Relaxed surfaces of NbGaGe (Fdd2)

Miller indices refer to the conventional cell with roughly a = 5.0 Å, b = 9.1 Å, c = 8.7 Å. A slab's termination, or an adsorbate's site, needn't be the most stable one. Unless it was free, the lattice is the bulk crystal's, which may come from another functional.

A (113) slab (8 Ga, 8 Ge and 8 Nb atoms), relaxed in RPBE with the first 12 atoms held:
24
Lattice="5.1952 0 0 -1.3517 8.0111 0 0 0 22.7245" pbc="T T F"
Ga 0 1.588 9.84
Nb 1.281 4.251 9.83
Ge 2.562 6.931 9.845
Nb -0.035 7.318 10.44
Ge 2.598 1.987 10.455
Ga 3.879 4.654 10.45
Nb 3.914 0.496 12.27
Ge 0 3.176 12.285
Ga 1.281 5.843 12.28
Ga 1.316 0.899 12.89
Nb 2.598 3.562 12.88
Ge 3.879 6.242 12.895
Ge 1.215 2.653 7.392
Ga 2.529 5.462 7.46
Nb 0.098 0.002 7.581
Ga 2.696 0.436 7.963
Ge -0.061 5.696 8.044
Nb 3.861 3.041 8.07
Nb -0.017 4.793 14.621
Ga 3.846 2.083 14.72
Ge 1.273 7.326 14.846
Nb 3.868 7.793 15.149
Ge 1.192 2.471 15.309
Ga 2.634 5.088 15.362

A (113) slab (8 Ga, 8 Ge and 8 Nb atoms), relaxed in RPBE with the first 12 atoms held:
24
Lattice="5.1952 0 0 -1.3517 8.0111 0 0 0 22.7245" pbc="T T F"
Ge 1.215 2.653 6.142
Ga 2.529 5.462 6.21
Nb 0.098 0.002 6.331
Ga 2.696 0.436 6.713
Nb 3.861 3.041 6.82
Ge -0.061 5.696 6.794
Ga 0 1.588 8.59
Nb 1.281 4.251 8.58
Ge 2.562 6.931 8.595
Ge 2.598 1.987 9.205
Ga 3.879 4.654 9.2
Nb -0.035 7.318 9.19
Ge 0.018 3.177 11.082
Ga 1.253 5.875 11.102
Nb 3.975 0.524 11.151
Ge 3.85 6.202 11.539
Nb 2.618 3.584 11.623
Ga 1.387 0.959 11.72
Nb -0.078 4.854 13.389
Ga 3.841 2.148 13.568
Ge 1.197 7.36 13.695
Nb 3.779 7.762 13.788
Ge 1.234 2.6 14.121
Ga 2.567 5.105 14.094

A (113) slab with H added as an adsorbate (16 Ga, 16 Ge, 1 H and 16 Nb atoms), relaxed in RPBE with the first 24 atoms held:
49
Lattice="3.8435 8.0111 0 -6.547 8.0111 0 0 0 22.7245" pbc="T T F"
Ga -2.562 5.088 6.113
Ga -3.913 13.099 6.113
Ge -5.355 10.482 6.166
Ge -0.159 10.482 6.166
Nb -1.327 7.793 6.326
Nb -2.679 15.804 6.326
Ge -3.923 7.326 6.629
Ge 1.273 7.326 6.629
Ga -1.349 2.083 6.754
Ga -2.7 10.094 6.754
Nb -0.017 4.793 6.854
Nb -1.369 12.804 6.854
Nb -2.598 3.562 8.595
Ge -1.316 6.242 8.58
Ga -5.231 8.91 8.584
Ga -0.035 8.91 8.584
Nb -3.949 11.573 8.595
Ge -2.668 14.253 8.58
Ge 0 3.176 9.19
Ga -3.914 5.843 9.194
Ga 1.281 5.843 9.194
Nb -2.633 8.507 9.205
Nb 2.562 8.507 9.205
Ge -1.352 11.187 9.19
Ga -2.674 12.668 11.031
Ga -1.349 4.615 11.082
Nb -5.274 7.326 11.103
Nb -0.105 7.259 11.122
Ge -3.931 10.011 11.057
Ge 1.264 10.008 11.056
Ga 0.03 1.661 11.563
Ge -2.694 6.898 11.613
Ge 2.539 6.905 11.577
Ga -1.316 9.632 11.597
Nb 1.277 4.267 11.66
Nb -0.12 12.233 11.76
Ga 1.255 8.345 13.416
Nb -2.627 11.074 13.414
Ge -0.042 5.642 13.536
Ga -3.885 8.466 13.507
Ge -1.438 13.789 13.5
Nb -1.233 2.842 13.568
Nb -1.296 7.971 13.846
Nb 0.016 0.165 13.91
Ga -2.649 5.401 13.967
Ga 2.54 5.491 14.026
Ge -5.177 10.786 14.118
Ge -0.112 10.558 14.176
H -1.049 1.464 14.928

A (113) slab with H added as an adsorbate (16 Ga, 16 Ge, 1 H and 16 Nb atoms), relaxed in RPBE with the first 24 atoms held:
49
Lattice="3.8435 8.0111 0 -6.547 8.0111 0 0 0 22.7245" pbc="T T F"
Ge 1.215 2.653 6.142
Ge -0.137 10.664 6.142
Ga -2.667 5.462 6.21
Ga 2.529 5.462 6.21
Nb -6.449 8.013 6.331
Nb -1.254 8.013 6.331
Ga -3.851 8.447 6.713
Ga 1.344 8.447 6.713
Nb -1.335 3.041 6.82
Ge -0.061 5.696 6.794
Nb -2.686 11.052 6.82
Ge -1.412 13.707 6.794
Ga 0 1.588 8.59
Nb 1.281 4.251 8.58
Ge -2.633 6.931 8.595
Ge 2.562 6.931 8.595
Ga -1.352 9.599 8.59
Nb -0.071 12.262 8.58
Ga -1.316 4.654 9.2
Nb -5.231 7.318 9.19
Nb -0.035 7.318 9.19
Ge -3.949 9.998 9.205
Ge 1.246 9.998 9.205
Ga -2.668 12.665 9.2
Nb -2.596 8.496 11.032
Ge -1.33 11.164 11.036
Ge 0.019 3.193 11.1
Ga -3.932 5.855 11.08
Ga 1.27 5.858 11.107
Nb 2.616 8.555 11.13
Nb -2.597 3.55 11.606
Ge -1.336 6.203 11.573
Ge -2.691 14.237 11.58
Ga -0.018 8.927 11.719
Ga -5.148 8.954 11.656
Nb -3.889 11.573 11.706
Nb -1.417 12.782 13.353
Nb -0.088 4.979 13.519
Ge -3.922 7.333 13.534
Ge 1.33 7.487 13.525
Ga -2.527 10.012 13.473
Ga -1.383 2.176 13.604
Nb -2.673 15.882 13.817
Nb -1.257 7.521 14.007
Ge -5.314 10.55 13.97
Ga -2.695 5.031 14.079
Ga -3.93 13.213 14.135
Ge -0.058 10.615 14.248
H -0.394 6.12 15.072

A (113) slab with H added as an adsorbate (16 Ga, 16 Ge, 1 H and 16 Nb atoms), relaxed in RPBE with the first 24 atoms held:
49
Lattice="3.8435 8.0111 0 -6.547 8.0111 0 0 0 22.7245" pbc="T T F"
Ga -2.562 5.088 6.113
Ga -3.913 13.099 6.113
Ge -5.355 10.482 6.166
Ge -0.159 10.482 6.166
Nb -1.327 7.793 6.326
Nb -2.679 15.804 6.326
Ge -3.923 7.326 6.629
Ge 1.273 7.326 6.629
Ga -1.349 2.083 6.754
Ga -2.7 10.094 6.754
Nb -0.017 4.793 6.854
Nb -1.369 12.804 6.854
Nb -2.598 3.562 8.595
Ge -1.316 6.242 8.58
Ga -5.231 8.91 8.584
Ga -0.035 8.91 8.584
Nb -3.949 11.573 8.595
Ge -2.668 14.253 8.58
Ge 0 3.176 9.19
Ga -3.914 5.843 9.194
Ga 1.281 5.843 9.194
Nb -2.633 8.507 9.205
Nb 2.562 8.507 9.205
Ge -1.352 11.187 9.19
Ga -1.329 4.639 11.047
Ga -2.668 12.648 11.043
Nb -0.073 7.316 11.13
Ge -3.944 9.981 11.055
Ge 1.25 9.994 11.057
Nb -5.268 7.294 11.183
Ga 0.027 1.65 11.582
Ge -2.654 6.896 11.579
Ge 2.536 6.877 11.593
Ga -1.348 9.655 11.568
Nb 1.271 4.223 11.701
Nb -0.081 12.24 11.763
Nb -2.733 11.033 13.409
Nb -1.386 3.057 13.462
Ge -0.033 5.676 13.473
Ga -3.823 8.416 13.528
Ga 1.381 8.404 13.519
Ge -1.4 13.665 13.565
Nb -6.432 7.989 13.825
Nb -1.239 7.974 13.808
Ga -2.626 5.526 14.043
Ga 2.534 5.451 14.014
Ge -0.218 10.515 14.012
Ge 1.164 2.611 14.092
H -2.011 4.037 14.992

A (113) slab with N added as an adsorbate (16 Ga, 16 Ge, 1 N and 16 Nb atoms), relaxed in RPBE with the first 24 atoms held:
49
Lattice="3.8435 8.0111 0 -6.547 8.0111 0 0 0 22.7245" pbc="T T F"
Ge 1.215 2.653 6.142
Ge -0.137 10.664 6.142
Ga -2.667 5.462 6.21
Ga 2.529 5.462 6.21
Nb -6.449 8.013 6.331
Nb -1.254 8.013 6.331
Ga -3.851 8.447 6.713
Ga 1.344 8.447 6.713
Nb -1.335 3.041 6.82
Ge -0.061 5.696 6.794
Nb -2.686 11.052 6.82
Ge -1.412 13.707 6.794
Ga 0 1.588 8.59
Nb 1.281 4.251 8.58
Ge -2.633 6.931 8.595
Ge 2.562 6.931 8.595
Ga -1.352 9.599 8.59
Nb -0.071 12.262 8.58
Ga -1.316 4.654 9.2
Nb -5.231 7.318 9.19
Nb -0.035 7.318 9.19
Ge -3.949 9.998 9.205
Ge 1.246 9.998 9.205
Ga -2.668 12.665 9.2
Nb -2.586 8.506 11.032
Ge -1.331 11.157 11.025
Ge -0.002 3.141 11.076
Ga 1.28 5.839 11.079
Ga -3.917 5.861 11.058
Nb 2.621 8.512 11.071
Ge -1.319 6.212 11.604
Ge -2.679 14.218 11.61
Nb -2.599 3.589 11.692
Ga -5.16 8.908 11.657
Ga 0.011 8.948 11.673
Nb -3.907 11.554 11.679
Nb -1.338 12.745 13.333
Ge 1.371 7.429 13.412
Ge -3.88 7.344 13.518
Ga -2.639 10.068 13.512
Ga -1.385 2.082 13.566
Nb -0.082 4.903 13.56
Nb -2.635 15.839 13.882
Nb -1.232 7.666 14.005
Ge -5.305 10.466 13.958
Ga -3.857 13.147 14.127
Ge -0.182 10.406 14.227
Ga -2.793 4.929 14.332
N -1.135 5.871 14.908

A (113) slab with N added as an adsorbate (16 Ga, 16 Ge, 1 N and 16 Nb atoms), relaxed in RPBE with the first 24 atoms held:
49
Lattice="3.8435 8.0111 0 -6.547 8.0111 0 0 0 22.7245" pbc="T T F"
Ga -2.562 5.088 6.113
Ga -3.913 13.099 6.113
Ge -5.355 10.482 6.166
Ge -0.159 10.482 6.166
Nb -1.327 7.793 6.326
Nb -2.679 15.804 6.326
Ge -3.923 7.326 6.629
Ge 1.273 7.326 6.629
Ga -1.349 2.083 6.754
Ga -2.7 10.094 6.754
Nb -0.017 4.793 6.854
Nb -1.369 12.804 6.854
Nb -2.598 3.562 8.595
Ge -1.316 6.242 8.58
Ga -5.231 8.91 8.584
Ga -0.035 8.91 8.584
Nb -3.949 11.573 8.595
Ge -2.668 14.253 8.58
Ge 0 3.176 9.19
Ga -3.914 5.843 9.194
Ga 1.281 5.843 9.194
Nb -2.633 8.507 9.205
Nb 2.562 8.507 9.205
Ge -1.352 11.187 9.19
Ge -3.941 10.012 11.047
Ge 1.251 10.009 11.04
Ga -2.689 12.676 11.02
Ga -1.329 4.627 11.055
Nb -5.265 7.309 11.086
Nb -0.103 7.282 11.154
Ga 0.024 1.633 11.587
Ge -2.687 6.909 11.585
Ge 2.538 6.904 11.584
Ga -1.322 9.658 11.577
Nb -0.119 12.254 11.73
Nb 1.272 4.241 11.773
Ga 1.266 8.417 13.387
Nb -2.6 11.099 13.399
Ga -3.886 8.44 13.468
Ge -1.428 13.75 13.516
Nb -1.218 2.916 13.576
Ge -0.034 5.716 13.582
Nb -1.288 8.006 13.832
Ga -2.669 5.491 13.935
Nb 0.005 0.161 13.964
Ga 2.576 5.623 14.078
Ge -0.119 10.622 14.159
Ge -5.025 10.828 14.261
N -0.102 1.949 14.922
